Relaxed crystal structures

BaSrMnWO6 (F-43m), relaxed in r2SCAN+U:
{"group": "F-43m", "cell": {"a": 8.141}, "sites": [["Ba", "4a", 0, 0, 0], ["Sr", "4b", 0.5, 0.5, 0.5], ["Mn", "4c", 0.25, 0.25, 0.25], ["W", "4d", 0.75, 0.75, 0.75], ["O", "24g", 0.5141, 0.25, 0.25]]}

MnO (F-43m), relaxed in HSE06:
{"group": "F-43m", "cell": {"a": 4.717}, "sites": [["Mn", "4a", 0, 0, 0], ["O", "4c", 0.25, 0.25, 0.25]]}
